Relaxed crystal structures

Hg2Cd3Se5 (R-3m), relaxed in r2SCAN+rVV10:
{"group": "R-3m", "cell": {"a": 4.075, "c": 52.17}, "sites": [["Hg", "6c", 0, 0, 0.4084], ["Cd", "3a", 0, 0, 0], ["Cd", "6c", 0, 0, 0.1972], ["Se", "3b", 0, 0, 0.5], ["Se", "6c", 0, 0, 0.1049], ["Se", "6c", 0, 0, 0.3607]]}

Hg2Cd3Se5 (I-4m2), relaxed in r2SCAN+rVV10:
{"group": "I-4m2", "cell": {"a": 4.329, "c": 30.56}, "sites": [["Cd", "2a", 0, 0, 0], ["Cd", "4e", 0, 0, 0.4007], ["Hg", "4e", 0, 0, 0.1995], ["Se", "2c", 0, 0.5, 0.25], ["Se", "4f", 0, 0.5, 0.0497], ["Se", "4f", 0, 0.5, 0.6488]]}

Hg2Cd3Se5 (Cmc21), relaxed in r2SCAN+rVV10:
{"group": "Cmc2_1", "cell": {"a": 21.628, "b": 7.489, "c": 7.076}, "sites": [["Cd", "4a", 0, 0.3321, 0], ["Cd", "8b", 0.2002, 0.3329, 0.0002], ["Hg", "8b", 0.3998, 0.332, 0.0011], ["Se", "4a", 0, 0.3355, 0.3739], ["Se", "8b", 0.2008, 0.3351, 0.3741], ["Se", "8b", 0.3999, 0.3323, 0.3776]]}

Hg2Cd3Se5 (P3m1), relaxed in r2SCAN+rVV10:
{"group": "P3m1", "cell": {"a": 4.327, "c": 52.981}, "sites": [["Hg", "1a", 0, 0, 0], ["Hg", "1a", 0, 0, 0.2016], ["Hg", "1b", "1/3", "2/3", 0.0671], ["Hg", "1b", "1/3", "2/3", 0.2689], ["Hg", "1c", "2/3", "1/3", 0.1344], ["Hg", "1c", "2/3", "1/3", 0.3362], ["Cd", "1a", 0, 0, 0.4027], ["Cd", "1a", 0, 0, 0.6017], ["Cd", "1a", 0, 0, 0.8006], ["Cd", "1b", "1/3", "2/3", 0.4691], ["Cd", "1b", "1/3", "2/3", 0.668], ["Cd", "1b", "1/3", "2/3", 0.8669], ["Cd", "1c", "2/3", "1/3", 0.5354], ["Cd", "1c", "2/3", "1/3", 0.7343], ["Cd", "1c", "2/3", "1/3", 0.9331], ["Se", "1a", 0, 0, 0.0501], ["Se", "1a", 0, 0, 0.2518], ["Se", "1a", 0, 0, 0.4526], ["Se", "1a", 0, 0, 0.6516], ["Se", "1a", 0, 0, 0.8505], ["Se", "1b", "1/3", "2/3", 0.1173], ["Se", "1b", "1/3", "2/3", 0.319], ["Se", "1b", "1/3", "2/3", 0.519], ["Se", "1b", "1/3", "2/3", 0.7179], ["Se", "1b", "1/3", "2/3", 0.9168], ["Se", "1c", "2/3", "1/3", 0.1845], ["Se", "1c", "2/3", "1/3", 0.3864], ["Se", "1c", "2/3", "1/3", 0.5853], ["Se", "1c", "2/3", "1/3", 0.7842], ["Se", "1c", "2/3", "1/3", 0.983]]}

Hg2Cd3Se5 (P3121), relaxed in r2SCAN+rVV10:
{"group": "P3_121", "cell": {"a": 4.217, "c": 49.498}, "sites": [["Cd", "3a", 0.7682, 0, "1/3"], ["Hg", "6c", 0.4582, 0.3503, 0.4002], ["Cd", "6c", 0.1001, 0.6643, 0.4667], ["Se", "6c", 0.1776, 0.5647, 0.3652], ["Se", "6c", 0.6722, 0.0711, 0.4353], ["Se", "3b", 0.4279, 0, "5/6"]]}

Hg2Cd3Se5 (C2), relaxed in r2SCAN+rVV10:
{"group": "C2", "cell": {"a": 6.952, "b": 4.624, "c": 16.489, "beta": 94.04}, "sites": [["Cd", "2a", 0, 0, 0], ["Se", "4c", 0.229, 0.3502, 0.096], ["Hg", "4c", 0.3593, 0.993, 0.1993], ["Se", "4c", 0.4866, 0.6348, 0.3028], ["Cd", "4c", 0.2116, 0.4711, 0.3994], ["Se", "2b", 0, 0.7494, 0.5]]}

Hg2Cd3Se5 (Imm2), relaxed in r2SCAN+rVV10:
{"group": "Imm2", "cell": {"a": 21.633, "b": 4.331, "c": 6.111}, "sites": [["Cd", "2a", 0, 0, 0], ["Cd", "4c", 0.2002, 0, 0.0004], ["Hg", "4c", 0.3998, 0, -0.0004], ["Se", "2b", 0, 0.5, 0.2471], ["Se", "4c", 0.2992, 0, 0.7476], ["Se", "4c", 0.1001, 0, 0.7528]]}

Hg2Cd3Se5 (P3m1), relaxed in r2SCAN+rVV10:
{"group": "P3m1", "cell": {"a": 4.328, "c": 141.274}, "sites": [["Hg", "1a", 0, 0, 0], ["Hg", "1a", 0, 0, 0.0756], ["Hg", "1a", 0, 0, 0.1512], ["Hg", "1a", 0, 0, 0.2268], ["Hg", "1a", 0, 0, 0.3024], ["Hg", "1a", 0, 0, 0.378], ["Hg", "1b", "1/3", "2/3", 0.0252], ["Hg", "1b", "1/3", "2/3", 0.1008], ["Hg", "1b", "1/3", "2/3", 0.1764], ["Hg", "1b", "1/3", "2/3", 0.252], ["Hg", "1b", "1/3", "2/3", 0.3276], ["Hg", "1c", "2/3", "1/3", 0.0504], ["Hg", "1c", "2/3", "1/3", 0.126], ["Hg", "1c", "2/3", "1/3", 0.2016], ["Hg", "1c", "2/3", "1/3", 0.2772], ["Hg", "1c", "2/3", "1/3", 0.3528], ["Cd", "1b", "1/3", "2/3", 0.403], ["Cd", "1b", "1/3", "2/3", 0.4527], ["Cd", "1b", "1/3", "2/3", 0.5025], ["Cd", "1b", "1/3", "2/3", 0.5522], ["Cd", "1b", "1/3", "2/3", 0.6019], ["Cd", "1b", "1/3", "2/3", 0.6517], ["Cd", "1b", "1/3", "2/3", 0.7014], ["Cd", "1b", "1/3", "2/3", 0.7511], ["Cd", "1b", "1/3", "2/3", 0.8009], ["Cd", "1b", "1/3", "2/3", 0.8506], ["Cd", "1b", "1/3", "2/3", 0.9003], ["Cd", "1b", "1/3", "2/3", 0.9501], ["Cd", "1c", "2/3", "1/3", 0.4279], ["Cd", "1c", "2/3", "1/3", 0.4776], ["Cd", "1c", "2/3", "1/3", 0.5273], ["Cd", "1c", "2/3", "1/3", 0.5771], ["Cd", "1c", "2/3", "1/3", 0.6268], ["Cd", "1c", "2/3", "1/3", 0.6765], ["Cd", "1c", "2/3", "1/3", 0.7262], ["Cd", "1c", "2/3", "1/3", 0.776], ["Cd", "1c", "2/3", "1/3", 0.8257], ["Cd", "1c", "2/3", "1/3", 0.8755], ["Cd", "1c", "2/3", "1/3", 0.9252], ["Cd", "1c", "2/3", "1/3", 0.9749], ["Se", "1a", 0, 0, 0.0188], ["Se", "1a", 0, 0, 0.0944], ["Se", "1a", 0, 0, 0.17], ["Se", "1a", 0, 0, 0.2456], ["Se", "1a", 0, 0, 0.3212], ["Se", "1a", 0, 0, 0.3969], ["Se", "1b", "1/3", "2/3", 0.044], ["Se", "1b", "1/3", "2/3", 0.1196], ["Se", "1b", "1/3", "2/3", 0.1952], ["Se", "1b", "1/3", "2/3", 0.2708], ["Se", "1b", "1/3", "2/3", 0.3464], ["Se", "1c", "2/3", "1/3", 0.0692], ["Se", "1c", "2/3", "1/3", 0.1448], ["Se", "1c", "2/3", "1/3", 0.2204], ["Se", "1c", "2/3", "1/3", 0.296], ["Se", "1c", "2/3", "1/3", 0.3716], ["Se", "1b", "1/3", "2/3", 0.4217], ["Se", "1b", "1/3", "2/3", 0.4715], ["Se", "1b", "1/3", "2/3", 0.5212], ["Se", "1b", "1/3", "2/3", 0.5709], ["Se", "1b", "1/3", "2/3", 0.6207], ["Se", "1b", "1/3", "2/3", 0.6704], ["Se", "1b", "1/3", "2/3", 0.7201], ["Se", "1b", "1/3", "2/3", 0.7699], ["Se", "1b", "1/3", "2/3", 0.8196], ["Se", "1b", "1/3", "2/3", 0.8693], ["Se", "1b", "1/3", "2/3", 0.9191], ["Se", "1b", "1/3", "2/3", 0.9688], ["Se", "1c", "2/3", "1/3", 0.4466], ["Se", "1c", "2/3", "1/3", 0.4963], ["Se", "1c", "2/3", "1/3", 0.5461], ["Se", "1c", "2/3", "1/3", 0.5958], ["Se", "1c", "2/3", "1/3", 0.6455], ["Se", "1c", "2/3", "1/3", 0.6953], ["Se", "1c", "2/3", "1/3", 0.745], ["Se", "1c", "2/3", "1/3", 0.7947], ["Se", "1c", "2/3", "1/3", 0.8445], ["Se", "1c", "2/3", "1/3", 0.8942], ["Se", "1c", "2/3", "1/3", 0.944], ["Se", "1c", "2/3", "1/3", 0.9936]]}
